Relaxed structures: amorphous Si27Ag15S58

A learned potential made each cell by melting and quenching, and DFT then relaxed it at 0 K.

A cell of the glass, with its volume free (Ag14S56Si26), relaxed in r2SCAN+rVV10:
96
Lattice="12.8843 0 0 0 12.8843 0 0 0 12.8843" pbc="T T T"
S 9.49 11.222 0.299
Si 11.688 7.536 0.371
Ag 8.111 8.173 0.421
Si 4.552 10.197 0.361
Ag 6.377 3.397 0.49
S 2.472 9.726 0.479
S 11.53 1.161 1.164
S 8.344 1.973 1.226
Si 0.47 0.083 1.361
S 4.066 3.678 1.428
S 0.367 6.697 1.543
Si 10.742 12.171 1.768
S 10.699 4.263 1.952
S 10.268 7.764 1.975
S 6.086 12.455 2.122
S 2.162 1.023 2.186
S 12.572 11.221 2.327
S 3.572 6.963 2.353
Si 5.636 10.341 2.457
Si 11.508 6.099 2.632
Si 7.826 0.678 2.746
S 7.159 8.973 2.7
Ag 4.977 2.025 2.987
Si 3.738 4.883 3.089
S 7.286 5.184 3.201
S 9.5 12.445 3.506
Ag 9.081 9.838 3.918
S 3.998 10.238 3.869
Si 1.809 1.962 4.131
S 1.927 4.128 4.051
Si 3.664 8.135 4.144
S 7.03 1.66 4.494
Si 5.539 5.496 4.476
Si 7.651 3.733 4.701
S 12.026 6.004 4.686
S 1.652 7.822 4.864
S 12.88 1.544 5.049
S 11.336 9.736 4.952
S 3.517 0.982 5.083
S 9.67 3.518 5.193
S 5.251 7.413 5.364
Ag 12.322 11.976 5.848
Si 10.442 5.375 5.964
S 6.258 4.397 6.154
S 9.199 7.128 6.292
Si 10.685 8.803 6.665
S 1.686 10.619 6.654
Si 1.366 8.499 6.881
Ag 12.85 3.023 7.038
Si 3.626 1.63 7.131
S 10.477 0.263 7.17
S 2.937 3.63 7.301
S 5.676 1.438 7.711
S 11.191 4.859 7.837
S 9.164 9.884 7.766
S 12.363 8.102 7.851
S 4.916 11.103 7.874
S 2.979 7.576 7.998
Si 2.886 11.333 8.302
S 2.329 0.497 8.42
Ag 10.212 2.482 8.355
Ag 5.394 8.883 8.528
Si 9.817 11.784 8.57
Ag 8.615 6.203 8.665
S 7.95 3.665 8.842
Si 3.88 4.074 9.21
Si 6.014 2.919 9.287
S 6.217 6.806 9.368
S 12.773 2.276 9.477
Si 2.839 6.135 9.629
S 8.155 12.608 9.606
S 0.792 5.647 9.828
Ag 5.409 12.513 9.922
S 2.087 10.296 10.012
S 11.371 11.457 10.068
Ag 7.365 10.404 10.31
Si 0.947 3.671 10.663
S 2.974 3.02 10.849
Ag 11.16 0.94 11.015
S 9.152 8.71 10.992
S 6.014 1.922 11.158
Ag 7.993 4.66 11.185
Si 5.565 7.034 11.364
S 10.024 3.142 11.511
S 3.452 6.746 11.572
Si 10.528 10.125 11.584
S 5.719 9.197 11.74
Ag 8.377 0.835 11.847
S 10.939 6.173 11.796
Si 2.414 11.257 11.881
S 0.916 12.722 12.155
S 12.359 9.272 12.258
S 4.328 12.131 12.262
S 0.422 3.64 12.735
Si 11.269 4.288 12.747
S 6.728 6.022 12.779

A cell of the glass, with its volume free (Ag16S60Si28), relaxed in r2SCAN+rVV10:
104
Lattice="13.2675 0 0 0 13.2675 0 0 0 13.2675" pbc="T T T"
S 11.236 9.208 0.065
S 4.103 9.499 0.238
Si 3.186 5.358 0.254
Ag 5.286 12.636 0.296
Ag 6.572 9.99 0.471
S 10.774 12.578 0.567
S 1.119 8.03 0.747
Ag 2.59 2.006 0.965
S 2.957 12.629 1.137
S 6.213 1.721 1.283
Ag 8.901 6.148 1.286
S 9.706 2.478 1.791
S 8.058 8.411 1.799
S 2.944 4.375 2.105
S 13.216 10.886 2.138
Si 7.901 1.532 2.473
Si 0.858 8.977 2.524
Si 10.307 12.042 2.624
Ag 0.695 5.351 2.79
S 8.25 12.643 2.812
Ag 4.592 2.461 2.965
Si 2.98 11.799 3.043
S 12.588 3.271 3.328
Si 10.551 3.492 3.506
S 4.99 7.66 3.486
S 10.268 10.076 3.477
S 9.972 5.594 3.556
S 12.901 7.519 3.554
Si 7.166 7.831 3.57
S 11.603 0.127 3.673
S 2.505 9.769 3.688
S 5.036 11.568 3.66
Si 13.238 12.02 3.94
S 6.624 4.405 4.037
S 1.734 13.139 4.208
Si 7.551 2.551 4.52
Si 4.991 9.548 4.458
Si 8.096 5.889 4.622
S 7.144 9.436 5.037
S 3.186 2.624 5.061
Ag 7.753 12.186 5.255
S 9.562 2.768 5.35
Ag 1.118 3.95 5.406
Si 10.945 10.269 5.519
Si 12.863 7.395 5.735
S 12.935 10.96 5.734
S 6.367 1.267 5.785
Ag 10.158 0.387 5.941
S 12.527 5.391 6.267
S 1.492 8.063 6.405
S 11.023 8.324 6.398
Si 4.546 2.222 6.558
Si 4.296 10.096 6.607
S 8.232 5.927 6.712
S 9.634 11.347 6.776
S 2.476 11.139 7.017
Ag 6.788 7.83 7.124
S 5.809 11.481 7.245
S 4.963 4.06 7.57
Ag 10.44 5.188 7.606
Ag 1.739 5.964 7.563
S 4.638 8.599 8.158
S 4.045 1.08 8.326
S 11.482 1.688 8.263
S 8.252 2.847 8.293
Si 2.958 12.507 8.582
Ag 10.95 12.595 8.626
Ag 1.626 8.566 8.875
S 0.917 13.11 8.92
Si 6.445 3.668 9.044
Si 5.456 10.417 9.063
S 7.767 12.828 9.138
S 1.332 4.559 9.41
S 6.613 5.655 9.785
Si 7.983 1.513 9.924
S 10.855 4.408 10.038
S 7.136 9.695 10.105
Si 11.135 2.238 10.21
Ag 2.817 2.81 10.222
S 3.992 11.48 10.207
S 13.01 7.504 10.505
S 6.129 2.257 10.64
S 10.25 11.066 10.57
S 3.065 7.324 10.826
S 9.57 7.361 10.794
Si 8.092 11.512 10.808
Si 1.352 6.015 10.908
Si 0.762 0.311 11.024
S 9.507 1.482 11.383
S 12.713 1.881 11.617
Si 9.786 5.403 11.606
S 0.106 11.512 11.669
S 2.602 0.895 11.78
Si 6.277 5.323 11.862
Si 11.397 7.605 11.924
S 4.594 4.111 12.384
Si 11.372 11.117 12.419
S 8.144 4.487 12.675
S 1.231 4.956 12.725
S 6.073 7.233 12.651
S 7.565 12.103 12.694
Si 3.935 7.528 12.865
Ag 1.833 10.397 12.997
S 11.236 5.854 13.159

A cell of the glass, with its volume free (Ag14S56Si26), relaxed in r2SCAN+rVV10:
96
Lattice="13.0242 0 0 0 13.0242 0 0 0 13.0242" pbc="T T T"
S 6.698 1.916 0.169
S 10.616 11.915 0.301
Si 6.962 3.996 0.629
Si 4.771 1.318 0.843
Si 5.513 6.964 0.837
S 12.681 8.965 0.953
Si 12.133 4.365 1.201
S 5.008 12.236 1.273
S 7.555 7.269 1.424
Si 10.836 7.987 1.381
Ag 12.081 0.501 1.876
S 1.27 12.34 1.866
S 1.139 4.128 2.001
S 10.916 2.718 2.122
S 10.945 5.977 2.119
S 2.816 9.479 2.195
S 4.046 6.312 2.284
Ag 1.617 1.733 2.368
S 7.128 4.265 2.656
S 4.255 1.903 2.898
S 9.982 8.981 3.044
S 6.714 9.988 3.057
Si 7.944 8.239 3.289
Si 4.908 12.918 3.267
Si 2.926 7.754 3.409
Si 2.042 11.09 3.36
S 0.907 7.096 3.656
Si 0.972 4.976 3.95
Ag 9.133 5.452 3.905
S 6.731 0.141 4.331
Si 10.946 2.891 4.317
Ag 5.683 3.512 4.473
S 0.356 10.559 4.574
S 3.715 11.728 4.566
Si 7.201 11.126 4.75
S 11.396 0.859 4.947
S 12.19 4.523 4.959
S 1.754 1.203 5.115
S 2.683 4.498 5.124
S 7.85 7.244 5.094
S 9.101 3.252 5.181
S 3.959 7.998 5.288
S 9.192 11.165 5.502
Ag 5.744 6.101 5.875
Si 13.023 1.037 6.276
Si 2.073 2.875 6.407
S 6.289 10.361 6.563
Si 0.523 10.597 6.695
S 5.575 3.107 6.859
S 10.688 6.427 7.18
S 1.177 6.687 7.172
Si 2.858 8.03 7.185
S 11.859 9.461 7.253
Si 8.106 11.254 7.34
Ag 4.42 11.849 7.282
S 0.222 2.747 7.541
Ag 8.83 3.161 7.628
S 2.334 10.078 7.656
S 12.987 12.446 7.662
Si 3.778 2.664 7.924
Si 12.379 7.512 7.893
S 7.662 0.163 8.109
Ag 5.64 5.198 8.48
S 3.68 0.655 8.686
Si 4.483 7.264 8.788
S 9.039 10.354 8.989
Si 10.455 6.046 9.247
S 3.282 3.96 9.518
S 5.629 9 9.474
S 10.466 3.943 9.638
S 7.148 3.345 9.676
Ag 1.459 0.845 9.806
Si 8.512 12.262 9.872
S 8.544 6.533 10.036
S 12.148 7.138 9.983
S 10.193 0.531 10.175
Ag 5.081 12.424 10.444
S 3.097 7.245 10.52
Si 8.606 4.458 10.656
Ag 5.099 2.35 10.817
S 12.197 10.642 10.788
S 3.139 10.839 10.933
Si 4.138 9.024 11.007
Ag 1.359 3.59 11.081
S 7.268 12.037 11.519
Si 11.553 12.586 11.473
S 0.064 0.909 11.825
S 12.385 4.532 12.234
Ag 7.598 9.691 12.306
S 9.878 8.523 12.514
Ag 2.091 12.344 12.502
S 3.262 1.806 12.573
S 5.544 5.267 12.567
Si 11.41 10.029 12.638
S 8.906 4.266 12.752
S 5.18 8.879 12.938

A cell of the glass, with its volume free (Ag16S60Si28), relaxed in r2SCAN+rVV10:
104
Lattice="13.2825 0 0 0 13.2825 0 0 0 13.2825" pbc="T T T"
S 4.756 7.773 0.003
S 3.25 0.624 0.106
Si 1.938 2.333 0.222
Ag 4.47 5.133 0.355
S 1.176 7.936 0.353
Si 11.323 11.03 0.792
S 6.601 13.184 0.783
Si 8.192 6.093 1.235
Si 3.056 8.237 1.167
S 9.416 11.929 1.253
S 10.116 4.923 1.362
S 2.816 10.347 1.489
S 8.528 7.993 1.795
S 11.524 9.172 1.846
S 12.836 12.148 1.864
S 6.381 5.103 2.054
Si 3.487 1.052 2.193
S 1.966 2.543 2.336
Si 6.955 1.013 2.583
S 0.092 5.36 2.552
S 6.074 10.347 2.585
S 8.439 2.565 2.681
S 3.312 7 2.921
S 5.197 2.122 2.968
Si 11.457 4.817 3.006
Si 12.571 10.453 3.124
Si 4.064 10.848 3.095
S 11.927 2.548 3.193
Si 9.562 12.616 3.244
Si 5.229 6.2 3.543
Ag 0.486 7.532 3.568
S 3.237 12.779 3.64
Si 10.032 1.566 3.709
S 7.585 12.91 4.089
Si 6.048 9.457 4.534
S 0.573 9.765 4.514
S 10.596 11.121 4.453
S 6.639 7.438 4.565
S 10.522 5.457 4.82
S 4.496 4.846 4.928
S 4.011 9.905 5.005
Si 13.175 2.092 5.151
S 13.13 13.266 5.213
S 1.721 2.866 5.445
Ag 6.569 3.805 5.473
S 7.459 10.321 5.879
Ag 3.514 1.287 6.013
Si 9.827 1.939 6.012
Si 11.435 12.315 6.101
S 0.445 5.961 6.17
S 10.372 8.386 6.305
Si 11.844 5.078 6.475
S 11.85 2.83 6.724
S 8.389 3.121 6.81
S 9.882 0.084 7.068
S 5.565 0.298 7.069
Ag 5.507 6.118 7.105
Si 8.417 8.878 7.162
S 2.372 8.137 7.418
S 12.435 11.078 7.478
S 2.274 12.355 7.595
Si 1.858 6.103 7.899
Si 11.053 9.518 7.935
S 3.481 4.82 8.079
S 7.503 7.261 8.051
Si 4.337 12.344 8.226
S 10.746 5.538 8.252
S 5.061 10.314 8.289
S 9.205 10.274 8.654
Ag 6.767 1.715 8.82
Si 3.547 8.944 9.03
S 1.289 2.021 9.436
S 12.341 8.6 9.37
Si 2.055 0.003 9.502
Ag 9.955 3.442 9.639
S 7.501 4.006 9.669
S 0.741 5.661 9.692
Si 12.041 6.52 9.699
S 4.692 7.542 10.138
S 11.172 1.372 10.185
S 4.046 13.162 10.199
Ag 3.219 3.854 10.317
Ag 7.345 8.196 10.433
S 2.411 9.76 10.595
Si 13.143 1.142 10.788
S 0.602 12.436 10.783
S 7.4 13.149 10.778
Ag 1.678 7.376 11.262
Ag 6.534 10.802 11.321
Ag 9.861 12.724 11.257
Ag 9.197 9.886 11.516
S 11.324 6.131 11.607
Si 4.596 9.292 11.596
Si 7.427 3.835 11.729
Ag 11.731 3.747 11.918
S 11.409 10.872 12.023
S 5.615 2.76 12.213
Si 7.075 1.164 12.405
S 7.796 5.837 12.393
S 2.433 4.183 12.623
S 8.775 2.441 12.66
S 13.168 1.865 12.856
Ag 7.298 8.846 13.124
Ag 0.22 5.598 13.204

A cell of the glass, with its volume free (Ag14S56Si26), relaxed in r2SCAN+rVV10:
96
Lattice="12.8521 0 0 0 12.8521 0 0 0 12.8521" pbc="T T T"
Si 3.313 8.929 0.248
Ag 7.024 8.876 0.618
S 1.323 9.688 0.707
S 0.156 3.611 0.905
S 6.372 3.764 0.864
S 1.129 0.308 1.047
Si 2.2 4.266 1.136
Si 7.648 2.02 1.307
S 1.913 6.383 1.532
S 4.754 7.955 1.483
Ag 5.76 11.537 1.951
S 9.37 3.062 2.153
S 10.421 11.37 2.184
S 8.826 6.654 2.363
Ag 4.475 1.235 2.457
S 3.209 3.34 2.674
S 6.915 0.807 2.797
Ag 4.921 5.53 2.875
S 11.997 6.238 2.917
S 7.35 9.801 2.938
Si 1.125 6.72 3.491
Ag 3.854 9.126 3.459
S 3.394 11.901 3.461
Ag 7.71 4.771 3.573
Si 9.234 10.341 3.637
Ag 1.878 1.285 3.822
Si 10.264 2.018 3.853
Si 10.216 6.901 3.884
S 1.281 8.837 3.925
Si 10.786 12.552 3.922
Ag 6.964 7.495 4.047
S 11.989 3.248 4.212
S 0.041 12.246 4.445
S 2.747 5.907 4.671
S 10.297 8.841 4.76
S 5.875 4.144 5.04
S 9.284 11.803 5.226
Si 4.158 11.873 5.409
Ag 4.232 2.244 5.53
S 5.193 9.947 5.463
S 9.683 5.75 5.642
S 9.334 2.329 5.782
Si 10.766 3.911 5.81
S 5.652 0.329 5.963
S 1.886 2.745 6.056
Si 1.026 8.874 6.078
Si 2.386 4.734 6.439
Si 0.483 11.253 6.355
S 6.262 7.281 6.47
S 12.435 7.356 6.643
S 2.525 11.892 6.829
Si 5.875 5.18 6.865
Si 4.699 8.691 7.076
S 2.648 8.111 7.296
Si 0.569 5.691 7.567
S 11.873 4.08 7.696
S 4.025 4.979 7.885
Ag 0.764 1.398 7.978
S 7.635 4.512 8.018
S 12.324 12.059 7.965
S 8.266 10.032 8.416
Ag 5.379 0.046 8.537
Ag 9.859 11.931 8.672
S 3.45 1.55 8.858
S 5.068 9.237 9.087
Ag 3.234 10.913 9.117
S 9.556 1.464 9.201
S 10.157 7.736 9.154
Si 6.517 10.995 9.319
Ag 10.4 5.269 9.365
S 1.213 5.63 9.603
S 0.443 9.173 9.617
Si 7.378 4.582 10.17
S 5.822 3.175 10.27
Si 8.686 9.192 10.409
Si 11.496 8.525 10.568
Si 2.734 1.107 10.698
Si 1.126 7.486 10.692
S 1 2.361 10.762
S 1.751 11.996 10.783
S 6.604 6.442 10.926
Si 9.477 1.925 11.173
S 9.207 4.148 11.29
S 3.147 7.72 11.333
S 7.152 10.515 11.321
S 10.359 10.066 11.455
S 8.211 7.435 11.781
S 12.332 7.192 12.019
Si 4.961 3.166 12.215
S 3.357 4.551 12.189
S 7.898 0.978 12.315
S 4.169 1.178 12.348
S 11.017 1.113 12.532
Si 0.148 1.82 12.615
S 4.171 10.929 12.842
Si 2.079 11.533 12.843

A cell of the glass, with its volume free (Ag16S60Si28), relaxed in r2SCAN+rVV10:
104
Lattice="13.2116 0 0 0 13.2116 0 0 0 13.2116" pbc="T T T"
Si 0.393 1.716 0.138
Si 0.899 6.209 0.114
Si 6.643 9.666 0.088
Si 10.154 9.673 0.181
S 2.514 1.454 0.307
S 5.495 2.954 0.319
Ag 4.165 6.599 0.292
S 8.337 0.059 0.513
S 12.316 5.161 0.576
Si 5.154 11.513 0.56
Si 9.303 1.74 1.327
S 8.407 10.095 1.261
S 5.93 8.086 1.442
Si 3.048 11.012 1.506
S 2.105 6.746 1.701
S 11.644 9.922 1.675
S 8.483 3.562 2.084
S 13.108 1.608 2.193
Si 6.401 3.273 2.253
Si 1.986 1.196 2.379
Ag 2.62 4.557 2.523
S 5.991 11.474 2.637
Ag 10.62 11.907 2.648
S 5.506 5.015 2.994
S 3.191 9.403 2.993
Si 5.337 9.506 2.99
S 2.382 12.402 3.008
S 10.053 1.026 3.239
Ag 11.143 8.087 3.25
S 6.284 1.484 3.449
S 2.995 2.48 3.678
S 9.742 6.064 3.772
Ag 7.339 6.52 3.827
Si 8.215 1.509 4.384
S 11.94 3.692 4.772
S 6.018 8.566 4.837
Ag 1.788 8.868 5.103
S 9.399 9.49 5.111
S 13.13 0.551 5.296
Si 10.097 4.665 5.251
Ag 1.895 4.087 5.359
Ag 5.278 4.891 5.376
S 2.669 6.513 5.419
S 8.261 12.814 5.356
S 12.52 8.338 5.54
S 8.342 3.343 5.574
S 4.858 11.908 5.696
Si 7.607 9.251 6.207
Si 12.216 2.227 6.356
Si 11.064 9.436 6.538
S 1.684 11.028 6.549
Si 6.661 12.52 6.734
S 2.985 1.029 6.904
Si 0.004 12.375 6.896
S 7.524 7.332 7.232
S 11.329 11.446 7.178
Si 3.402 12.176 7.207
S 10.559 5.367 7.291
Ag 12.982 6.56 7.341
Ag 4.847 2.768 7.373
S 10.671 1.609 7.478
S 0.632 3.236 7.467
Si 3.125 6.551 7.469
S 4.864 5.221 7.733
S 7.279 10.681 7.738
S 4.093 8.554 7.876
S 6.495 0.925 8.024
Si 9.407 6.955 8.177
Si 1.6 1.561 8.445
Ag 8.53 2.635 8.405
S 10.54 8.694 8.508
S 0.299 13.163 8.85
S 1.667 6.228 8.884
S 4.023 11.646 9.217
Si 3.164 9.661 9.447
Ag 5.898 7.139 9.494
Ag 3.388 4.202 9.696
S 1.082 9.887 9.78
S 8.912 5.961 9.997
Ag 4.992 1.75 10.183
S 9.802 0.65 10.321
S 2.517 1.936 10.296
S 12.117 3.315 10.529
S 7.137 2.912 10.638
S 7.065 12.01 10.934
S 4.894 5.624 11.331
S 7.177 8.76 11.368
S 3.73 8.943 11.398
Si 11.257 1.602 11.486
S 10.409 10.963 11.714
Si 8.885 12.492 11.691
Si 8.474 7.104 11.779
Si 1.665 9.341 11.772
Ag 3.438 12.707 11.861
Si 6.405 4.318 11.994
S 1.78 4.762 12.034
S 12.667 0.188 12.204
S 0.21 7.889 12.186
Si 13.146 3.78 12.376
Ag 5.899 0.47 12.745
S 10.281 7.639 12.738
S 10.451 2.748 13.11
S 7.845 5.532 13.052
S 1.518 11.003 13.149
